Relaxed crystal structures

Eu2AlTaO6 (Fm-3m), relaxed in r2SCAN:
{"group": "Fm-3m", "cell": {"a": 7.775}, "sites": [["Eu", "8c", 0.25, 0.25, 0.25], ["Al", "4a", 0, 0, 0], ["Ta", "4b", 0.5, 0.5, 0.5], ["O", "24e", 0.2447, 0, 0]]}

EuAlH5 (Immm), relaxed in r2SCAN:
{"group": "Immm", "cell": {"a": 5.102, "b": 7.269, "c": 3.758}, "sites": [["Eu", "2d", 0.5, 0, 0.5], ["Al", "2a", 0, 0, 0], ["H", "2c", 0.5, 0.5, 0], ["H", "8n", 0.2447, 0.1567, 0]]}

EuAlO(BO3) (P-6), relaxed in r2SCAN:
{"group": "P-6", "cell": {"a": 4.947, "c": 3.723}, "sites": [["Eu", "1a", 0, 0, 0], ["Al", "1d", "1/3", "2/3", 0.5], ["B", "1f", "2/3", "1/3", 0.5], ["O", "1c", "1/3", "2/3", 0], ["O", "3k", 0.3808, 0.3151, 0.5]]}

EuAlO(BO3) (I-4), relaxed in r2SCAN:
{"group": "I-4", "cell": {"a": 5.044, "c": 6.647}, "sites": [["Eu", "2b", 0, 0, 0.5], ["B", "2a", 0, 0, 0], ["Al", "2c", 0, 0.5, 0.25], ["O", "8g", 0.1124, 0.2159, 0.1263]]}

EuAlHO2 (P4/mmm), relaxed in r2SCAN:
{"group": "P4/mmm", "cell": {"a": 3.761, "c": 3.705}, "sites": [["Eu", "1d", 0.5, 0.5, 0.5], ["Al", "1a", 0, 0, 0], ["O", "2f", 0, 0.5, 0], ["H", "1b", 0, 0, 0.5]]}

Eu2AlTaO6 (R-3), relaxed in r2SCAN:
{"group": "R-3", "cell": {"a": 5.502, "c": 13.42}, "sites": [["Eu", "6c", 0, 0, 0.2497], ["Al", "3a", 0, 0, 0], ["Ta", "3b", 0, 0, 0.5], ["O", "18f", 0.1937, 0.3262, 0.0816]]}

EuAlSiN3 (Cc), relaxed in r2SCAN:
{"group": "Cc", "cell": {"a": 9.861, "b": 5.749, "c": 5.132, "beta": 90.16}, "sites": [["Eu", "4a", 0, 0.3188, 0.493], ["Si", "4a", 0.1748, 0.1487, 0.0086], ["Al", "4a", 0.8212, 0.1514, 0.0151], ["N", "4a", 0.2219, 0.1108, 0.3416], ["N", "4a", 0.7703, 0.1334, 0.3673], ["N", "4a", 0.0049, 0.2108, 0.9891]]}

LiEuAlO3 (Cc), relaxed in r2SCAN:
{"group": "Cc", "cell": {"a": 10.49, "b": 5.722, "c": 5.146, "beta": 89.97}, "sites": [["Eu", "4a", 0.985, 0.2959, 0.49], ["Al", "4a", 0.168, 0.1681, 0.0072], ["Li", "4a", 0.8054, 0.1585, 0.0154], ["O", "4a", 0.1836, 0.1086, 0.347], ["O", "4a", 0.7849, 0.1498, 0.3857], ["O", "4a", 0.0084, 0.2733, 0.9735]]}

EuAlSiN3 (P21), relaxed in r2SCAN:
{"group": "P2_1", "cell": {"a": 5.73, "b": 5.135, "c": 5.75, "beta": 120.69}, "sites": [["Eu", "2a", 0.0078, 0.493, 0.3224], ["Si", "2a", 0.3553, 0.0087, 0.328], ["Al", "2a", 0.6476, 0.0141, 0.9736], ["N", "2a", 0.4585, 0.3411, 0.3614], ["N", "2a", 0.5546, 0.3665, 0.8896], ["N", "2a", 0.0163, 0.9903, 0.2208]]}
